Relaxed structures from a DFT study of gaseous PtBr; name: platinum monobromide

They can include metastable forms and fragments. An ion may have rearranged or come apart. Learned potentials proposed many of the starting structures.

The neutral form of PtBr (1 Br and 1 Pt atoms, doublet), relaxed in ωB97X-D3(BJ):
2
pbc="F F F"
Pt 1.155 -0.028 0.179
Br -1.155 0.028 -0.179

The cation of PtBr (1 Br and 1 Pt atoms, charge +1, triplet), relaxed in ωB97X-D3(BJ):
2
pbc="F F F"
Pt 1.122 -0.058 0.144
Br -1.122 0.058 -0.144

The anion of PtBr (1 Br and 1 Pt atoms, charge -1, singlet), relaxed in ωB97X-D3(BJ):
2
pbc="F F F"
Pt 1.152 -0.044 0.182
Br -1.152 0.044 -0.182
